Relaxed structures from a DFT study of interstitial H near the interface of Al2O3 on GaN(0001)

They can include metastable forms and reference structures, such as a clean host or a free molecule. Learned potentials proposed many of the starting structures, and made any amorphous part.

A periodic cell (Al104Ga150H9N150O158, charge -1), relaxed in HSE06:
571
Lattice="11.037 11.47 0 -11.92 11.47 0 -0.3313 -0.3754 23.6772" pbc="T T T"
N -3.604 5.502 0.048
N -4.052 16.957 0.045
N 0.351 21.55 0.037
N 2.528 3.995 0.085
N -0.515 4.782 0.12
N 0.805 10.094 0.056
N -3.176 13.92 0.116
N 8.311 13.926 0.124
N 2.1 15.481 0.054
N -0.953 16.242 0.092
N 0.339 1.681 0.199
N 4.755 6.256 0.169
N 6.974 8.546 0.156
N -4.505 8.555 0.157
N -7.571 9.362 0.187
N 3.92 9.365 0.188
N -5.379 11.638 0.237
N 6.107 11.642 0.239
N -0.094 13.157 0.193
N 4.321 17.742 0.194
N 1.693 7.06 0.256
N -1.418 7.832 0.287
N -2.315 10.893 0.283
N 9.156 10.88 0.282
N 1.25 18.532 0.256
N -1.868 19.29 0.289
Ga -8.934 10.62 0.74
Ga 2.561 10.633 0.737
Ga -6.762 12.945 0.672
Ga 4.731 12.958 0.675
Ga -9.761 13.657 0.706
Ga 1.728 13.675 0.687
Ga -4.564 15.2 0.671
Ga 6.926 15.212 0.676
Ga -7.606 15.934 0.75
Ga 3.875 15.939 0.747
Ga -0.995 3.01 0.774
Ga 1.231 5.242 0.798
Ga -1.888 6.006 0.797
Ga -4.907 6.752 0.78
Ga 3.492 7.574 0.812
Ga 0.355 8.36 0.832
Ga -5.806 9.824 0.825
Ga 5.68 9.825 0.824
Ga -0.502 11.341 0.798
Ga -3.616 12.197 0.85
Ga -1.435 14.477 0.756
Ga 0.789 16.705 0.779
Ga -2.328 17.456 0.784
Ga -5.357 18.213 0.768
Ga 3.043 19.043 0.824
Ga -0.097 19.819 0.832
Ga -0.956 22.8 0.795
Ga -2.779 9.084 0.877
Ga 8.693 9.073 0.882
Ga 7.867 12.199 0.854
N 2.114 2.199 2.677
N -0.97 2.973 2.727
N 4.309 4.488 2.714
N 1.233 5.262 2.742
N -4.94 6.788 2.739
N -8.937 10.62 2.708
N 2.55 10.625 2.707
N -0.519 11.377 2.741
N -6.735 12.91 2.664
N 4.754 12.915 2.668
N 1.678 13.677 2.666
N -1.414 14.443 2.713
N -4.524 15.196 2.673
N 6.963 15.2 2.68
N 3.871 15.962 2.714
N 0.791 16.732 2.73
N -2.302 17.481 2.743
N -5.385 18.255 2.731
N -0.964 22.842 2.74
N -1.858 6.016 2.751
N 3.444 7.563 2.753
N 0.361 8.331 2.769
N -2.748 9.091 2.802
N 8.729 9.088 2.808
N -5.828 9.854 2.763
N 5.657 9.855 2.763
N -3.63 12.161 2.777
N 7.854 12.161 2.782
N 2.999 19.034 2.761
N -0.085 19.799 2.768
Ga -8.487 12.403 3.343
Ga 2.997 12.41 3.335
Ga -0.081 13.171 3.349
Ga -6.278 14.683 3.33
Ga 5.205 14.688 3.331
Ga 0.356 1.694 3.361
Ga 2.551 3.974 3.359
Ga -0.531 4.75 3.386
Ga -3.629 5.499 3.36
Ga 4.767 6.271 3.354
Ga 1.68 7.043 3.388
Ga -1.413 7.803 3.384
Ga -4.515 8.57 3.401
Ga 6.961 8.566 3.403
Ga -7.607 9.357 3.372
Ga 3.877 9.358 3.366
Ga 0.804 10.114 3.393
Ga -2.294 10.884 3.391
Ga 9.183 10.88 3.4
Ga -5.41 11.655 3.364
Ga 6.073 11.655 3.367
Ga -3.189 13.955 3.361
Ga 8.291 13.954 3.373
Ga 2.112 15.449 3.353
Ga -0.972 16.219 3.376
Ga -4.074 16.967 3.352
Ga 4.327 17.744 3.355
Ga 1.234 18.511 3.388
Ga -1.858 19.267 3.385
Ga 0.355 21.58 3.401
N 0.349 1.689 5.321
N 2.541 3.979 5.319
N -0.533 4.745 5.341
N -3.626 5.515 5.314
N 4.762 6.286 5.309
N 1.668 7.038 5.337
N -1.414 7.804 5.335
N -4.51 8.587 5.344
N 6.969 8.586 5.347
N -7.611 9.356 5.324
N 3.872 9.354 5.319
N 0.789 10.104 5.337
N -2.292 10.88 5.338
N 9.187 10.879 5.35
N -5.402 11.652 5.314
N 6.08 11.65 5.318
N -8.496 12.404 5.303
N 2.987 12.407 5.297
N -0.09 13.165 5.308
N -3.178 13.941 5.318
N 8.302 13.937 5.333
N -6.277 14.692 5.292
N 5.206 14.694 5.294
N 2.102 15.455 5.315
N -0.974 16.22 5.332
N -4.069 16.985 5.307
N 4.321 17.76 5.311
N 1.225 18.511 5.338
N -1.855 19.275 5.338
N 0.343 21.574 5.347
Ga 4.315 4.497 5.924
Ga -4.944 6.794 5.947
Ga 6.532 6.793 5.947
Ga -8.045 7.566 5.949
Ga 3.436 7.565 5.946
Ga -6.734 12.917 5.947
Ga 4.749 12.917 5.945
Ga -4.512 15.207 5.945
Ga 3.877 15.969 5.922
Ga -0.087 -0.087 5.997
Ga 2.104 2.198 5.976
Ga -0.966 2.96 5.982
Ga 1.227 5.257 5.986
Ga -1.864 6.021 5.964
Ga 0.348 8.319 5.977
Ga -2.73 9.091 5.965
Ga 8.747 9.088 5.974
Ga -5.842 9.869 5.954
Ga 5.637 9.869 5.959
Ga -8.934 10.628 5.975
Ga 2.549 10.628 5.963
Ga -0.526 11.386 5.977
Ga 7.848 12.148 5.967
Ga -3.629 12.153 5.951
Ga 1.666 13.672 5.964
Ga -1.41 14.434 5.966
Ga 6.967 15.207 5.953
Ga 0.785 16.73 5.981
Ga -2.307 17.491 5.96
Ga -0.095 19.788 5.986
N 2.093 2.198 7.938
N -0.959 2.949 7.945
N -4.066 3.739 7.905
N 4.308 4.51 7.868
N -1.87 6.017 7.914
N -4.936 6.814 7.892
N 6.539 6.814 7.893
N -8.052 7.574 7.9
N 3.427 7.571 7.894
N 0.346 8.309 7.928
N -2.715 9.09 7.912
N -5.847 9.882 7.9
N 5.631 9.884 7.907
N -8.948 10.63 7.924
N 2.535 10.627 7.911
N -0.517 11.375 7.93
N -3.627 12.144 7.902
N 7.847 12.137 7.923
N -6.749 12.922 7.894
N 4.736 12.921 7.892
N 1.657 13.672 7.924
N -1.404 14.427 7.925
N -4.509 15.212 7.894
N 3.875 15.983 7.867
N -2.313 17.491 7.911
N -0.094 19.782 7.941
N -3.157 20.559 7.925
N 1.216 5.256 7.956
N -11.996 11.373 7.955
N 0.775 16.732 7.952
Ga -2.742 2.452 8.54
Ga 2.568 3.976 8.546
Ga -6.708 6.301 8.486
Ga 4.767 6.298 8.487
Ga -4.5 8.617 8.508
Ga 6.975 8.617 8.517
Ga -7.616 9.367 8.536
Ga 3.862 9.36 8.535
Ga -5.406 11.675 8.543
Ga -3.183 13.927 8.53
Ga -6.288 14.707 8.5
Ga 5.191 14.703 8.506
Ga 2.13 15.453 8.531
Ga 0.349 1.667 8.639
Ga -0.573 4.747 8.582
Ga -3.635 5.529 8.556
Ga 1.676 7.053 8.565
Ga -1.415 7.788 8.574
Ga -10.689 10.082 8.617
Ga 0.789 10.083 8.592
Ga -2.287 10.881 8.559
Ga 9.193 10.877 8.583
Ga 6.064 11.673 8.566
Ga -8.501 12.402 8.588
Ga 2.983 12.399 8.568
Ga -0.098 13.142 8.604
Ga -1.016 16.22 8.573
Ga -4.077 16.999 8.554
Ga 1.236 18.525 8.575
Ga -1.855 19.257 8.583
N -6.694 6.325 10.409
N 4.779 6.318 10.41
N -4.489 8.672 10.438
N 6.981 8.672 10.448
N -6.293 14.732 10.424
N 5.184 14.724 10.436
N -2.741 2.456 10.475
N 2.594 3.975 10.508
N -3.666 5.535 10.519
N 1.695 7.027 10.541
N -1.417 7.754 10.523
N -7.626 9.385 10.476
N 3.847 9.369 10.473
N 0.797 10.02 10.547
N -2.269 10.891 10.501
N 9.214 10.884 10.532
N -5.428 11.725 10.487
N 6.027 11.726 10.523
N -8.527 12.4 10.545
N 2.955 12.393 10.52
N -3.18 13.935 10.465
N 2.161 15.453 10.489
N -1.045 16.22 10.546
N -4.107 17.007 10.515
N -1.853 19.224 10.535
N 0.343 1.633 10.64
N -0.604 4.745 10.559
N -10.676 10.016 10.583
N -0.107 13.114 10.589
N 1.26 18.497 10.562
Ga -4.089 3.721 11.045
Ga 1.222 5.222 11.011
Ga -5.843 9.931 11.048
Ga -4.532 15.193 11.047
Ga 0.781 16.683 11.006
Ga 4.369 4.559 11.076
Ga -4.964 6.878 11.069
Ga 6.508 6.872 11.066
Ga -7.983 7.596 11.079
Ga 3.482 7.581 11.083
Ga -2.703 9.117 11.084
Ga 8.768 9.105 11.096
Ga 5.617 9.921 11.075
Ga -1.446 14.406 11.135
Ga 3.934 16.034 11.071
Ga 2.119 2.219 11.226
Ga -1.009 2.93 11.15
Ga 0.334 8.239 11.228
Ga -8.942 10.617 11.217
Ga 2.529 10.608 11.191
Ga 7.833 12.144 11.171
Ga -3.636 12.15 11.156
Ga -6.767 12.994 11.151
Ga 4.677 13.004 11.184
Ga 1.671 13.682 11.15
Ga -1.945 6.027 11.275
Ga -11.991 11.262 11.309
Ga -0.516 11.279 11.259
Ga -2.388 17.494 11.275
Ga -0.105 19.701 11.255
H -3.585 12.126 12.698
H 7.875 12.107 12.71
O 1.118 5.052 12.847
O -4.875 7.41 12.828
O 6.578 7.383 12.828
O 0.651 16.469 12.834
O -7.565 7.545 12.875
O 3.854 7.479 12.886
O -2.39 8.978 12.911
O -6.128 10.027 12.863
O 5.291 9.974 12.884
O -7.097 13.382 12.924
O -4.611 14.844 12.868
O 6.863 14.835 12.865
O -7.196 16.235 12.928
O 4.342 16.278 12.915
O -2.853 20.414 12.921
O -0.268 10.74 13.037
O 4.256 13.495 12.957
O 1.408 13.897 12.979
O 1.823 2.487 13.066
O -1.102 3.02 13.08
O -2.444 6.141 13.136
O 0.214 7.845 13.109
O -8.925 10.835 13.11
O 2.541 10.834 13.063
O -1.516 14.476 13.073
O -2.886 17.601 13.134
O -0.689 22.148 13.102
O -0.224 19.293 13.151
Al -3.311 7.688 13.657
Al -6.345 14.769 13.739
Al -3.791 19.133 13.673
Al 0.48 3.624 13.796
Al -6.151 8.418 13.803
Al 5.273 8.356 13.803
Al 5.176 14.81 13.757
Al 0.119 14.993 13.777
Al -2.777 2.9 13.904
Al 3.974 6.056 13.944
Al 0.826 6.408 13.936
Al -7.3 10.921 13.921
Al -3.193 14.385 13.87
Al 3.624 17.582 13.9
Al 0.404 17.825 13.928
Al 4.116 10.859 13.971
Al -0.878 9.226 14.056
Al -1.363 20.643 14.081
Al -10.361 11.088 14.339
Al 1.091 11.161 14.265
Al 2.524 13.838 14.386
Al -9.151 13.88 14.584
O 8.214 12.785 14.744
O 2.016 17.671 14.717
O -0.29 5.247 14.82
O 2.383 6.256 14.819
O -4.478 8.632 14.845
O -3.278 12.829 14.767
Al -2.144 5.754 14.931
O 6.942 8.613 14.852
O -0.711 16.726 14.854
Al -2.567 17.209 14.917
O 5.08 6.838 15.038
O 4.222 9.382 14.979
O -7.184 9.459 14.964
O 5.096 11.925 14.981
O -6.417 11.976 15.012
O -7.855 15.069 15.009
O 3.737 15.051 15.003
O -6.384 6.904 15.064
O -1.804 7.637 15.095
O 0.66 9.614 15.114
O 2.649 12.202 15.15
O -0.04 12.353 15.069
O -2.312 19.09 15.11
O 0.398 0.742 15.187
O -2.49 4.024 15.185
O 9.411 10.22 15.209
O -2.018 10.295 15.207
O 6.26 14.431 15.204
O -5.303 14.464 15.221
O -2.972 15.507 15.16
O 0.235 21.025 15.24
O -8.912 12.229 15.25
O 1.04 14.595 15.296
O 1.275 3.138 15.387
Al 9.681 11.937 15.374
Al -1.756 12.024 15.352
O -3.965 5.936 15.646
Al 6.577 12.623 15.584
Al -4.916 12.659 15.58
O -4.392 17.427 15.682
Al -3.472 9.645 15.931
Al 7.928 9.634 15.941
Al -4.939 7.345 16.121
Al 6.467 7.315 16.122
Al -4.014 4.217 16.291
Al -4.476 15.704 16.274
O -4.259 11.072 16.518
Al -7.439 12.333 16.503
Al 4.039 12.302 16.487
Al 2.05 18.005 16.451
Al -0.196 4.977 16.62
Al 2.32 6.561 16.583
O 7.239 11.094 16.56
Al 0.247 13.51 16.614
Al -0.542 16.663 16.647
Al 0.58 1.914 16.651
Al 4.004 9.127 16.666
Al -7.361 9.195 16.652
Al 3.866 15.412 16.733
Al -7.605 15.465 16.735
O -8.809 8.234 16.818
O -1.539 12.994 16.817
O 0.331 18.183 16.778
O -1.185 1.369 16.863
O -1.77 5.813 16.926
O 2.449 8.315 16.874
Al 0.986 9.563 16.908
Al 0.493 20.359 16.87
Al -1.765 7.62 17.028
H 1.012 11.197 16.989
O -2.162 17.307 16.974
Al -2.371 19.078 17.044
O 0.71 6.33 17.068
O -3.442 8.278 17.063
O 7.912 8.279 17.095
O -5.775 12.912 17.201
O 5.675 12.9 17.183
O 5.266 8.013 17.343
O 3.322 13.82 17.309
O -8.116 13.858 17.298
O 3.236 5.275 17.426
O -6.099 8.095 17.352
O 3.947 10.735 17.435
O -0.287 15.139 17.437
O -6.01 15.986 17.373
O 5.462 15.967 17.354
O 2.767 16.705 17.383
O -0.104 3.474 17.524
O -0.633 8.942 17.457
O -7.483 10.774 17.471
O -1.216 20.353 17.453
O -3.421 15.288 17.745
O -2.983 3.806 17.773
Al -1.917 2.445 18.031
Al -4.809 11.788 18.039
Al -2.44 13.888 18.009
Al 6.659 11.832 18.083
O -10.432 12.827 18.114
O -9.964 9.785 18.449
O 0.945 13.155 18.411
Al -2.411 5.359 18.678
O -3.442 12.583 18.705
Al -2.827 16.786 18.715
O 1.705 9.893 18.766
O 8.021 12.645 18.762
O -1.756 7.191 18.96
Al -8.619 13.782 18.99
Al 2.89 13.841 19.038
O -2.244 18.648 19.028
Al 5.085 7.642 19.072
Al -6.392 7.699 19.057
Al -1.156 9.332 19.121
Al -1.667 20.768 19.136
O 5.844 10.772 19.233
Al -10.404 11.398 19.177
Al 1.099 11.516 19.222
Al -6.02 16.082 19.202
Al 5.464 16.115 19.174
O 2.121 3.663 19.334
Al 3.969 10.599 19.328
O -5.566 10.769 19.253
O -0.616 11.054 19.32
Al -0.029 14.792 19.274
O -1.093 22.474 19.327
Al 0.291 3.441 19.395
Al 2.93 5.308 19.375
O -6.815 6.027 19.386
O -7.733 8.813 19.433
O -2.763 10.104 19.387
O 8.656 10.111 19.393
Al -7.385 10.646 19.367
O 1.78 15.237 19.431
O -1.169 16.387 19.443
Al 2.498 16.859 19.386
O 1.214 18.135 19.419
O -0.94 2.171 19.527
O -0.783 4.93 19.46
O 4.667 5.978 19.452
O 1.69 6.621 19.524
O 3.775 8.736 19.487
O -1.452 13.711 19.468
O -8.539 12.052 19.592
O 2.95 12.113 19.595
O -3.939 5.21 19.699
Al 1.949 8.412 19.72
Al -2.062 11.98 19.675
Al 9.388 11.952 19.683
O -7.107 14.72 19.684
O 4.425 14.747 19.685
O -4.372 16.632 19.712
Al 1.485 19.922 19.654
Al -0.184 6.645 19.784
Al -0.65 18.106 19.827
O 6.508 8.082 19.94
Al -4.341 9.684 19.876
Al 7.065 9.697 19.874
O -4.974 8.1 19.95
O 0.099 8.475 20.102
O -0.352 19.954 20.105
O -10.341 11.157 21.126
O 1.114 11.245 21.201
O 0.538 3.606 21.315
O 3.062 5.098 21.309
O -7.504 10.618 21.327
O 3.932 10.614 21.311
O 0.112 15.01 21.29
O 2.607 16.675 21.33
O -2.604 12.102 21.405
O 8.865 12.086 21.424
O -5.19 13.544 21.358
O 6.302 13.561 21.374
O -0.697 6.305 21.544
O -9.442 8.637 21.472
O 2.022 8.636 21.529
O -8.526 13.734 21.544
O 2.995 13.775 21.544
O -6.103 16.221 21.548
O -2.517 3.856 21.594
Al -3.867 5.136 21.649
O -4.225 9.758 21.645
O 7.211 9.755 21.645
Al -6.68 14.401 21.563
Al 4.82 14.424 21.565
O -2.958 15.308 21.587
O 5.372 16.261 21.555
O -1.137 17.756 21.558
O -3.443 6.925 21.73
Al -8.77 11.909 21.669
Al 2.719 11.94 21.679
Al -4.31 16.581 21.654
O -3.9 18.372 21.733
O -6.636 7.648 21.755
O 4.84 7.626 21.767
O -1.434 9.273 21.767
Al 0.488 9.621 21.779
Al 1.809 15.135 21.814
O -1.91 20.714 21.755
Al 0.023 21.043 21.764
Al 2.235 3.626 21.873
Al -0.868 4.517 21.905
Al -4.834 8.07 21.895
Al 6.634 8.054 21.89
Al -3.575 13.597 21.906
Al 7.915 13.601 21.913
Al -1.288 15.937 21.854
Al 4.489 5.878 21.978
Al -7.817 8.997 22.006
Al 3.666 8.995 22
Al 4.052 17.379 22.018
Al -1.826 7.528 22.133
Al -2.701 10.48 22.139
Al 8.746 10.459 22.137
Al -2.289 18.97 22.139
H -0.017 1.289 22.857
H 1.356 6.72 22.916
H -5.674 11.234 22.895
H 5.814 11.237 22.897
H -0.434 12.76 22.851
H 0.922 18.187 22.915
N -8.831 11.974 23.652
N 2.668 11.993 23.66
N -6.662 14.325 23.656
N 4.832 14.342 23.665
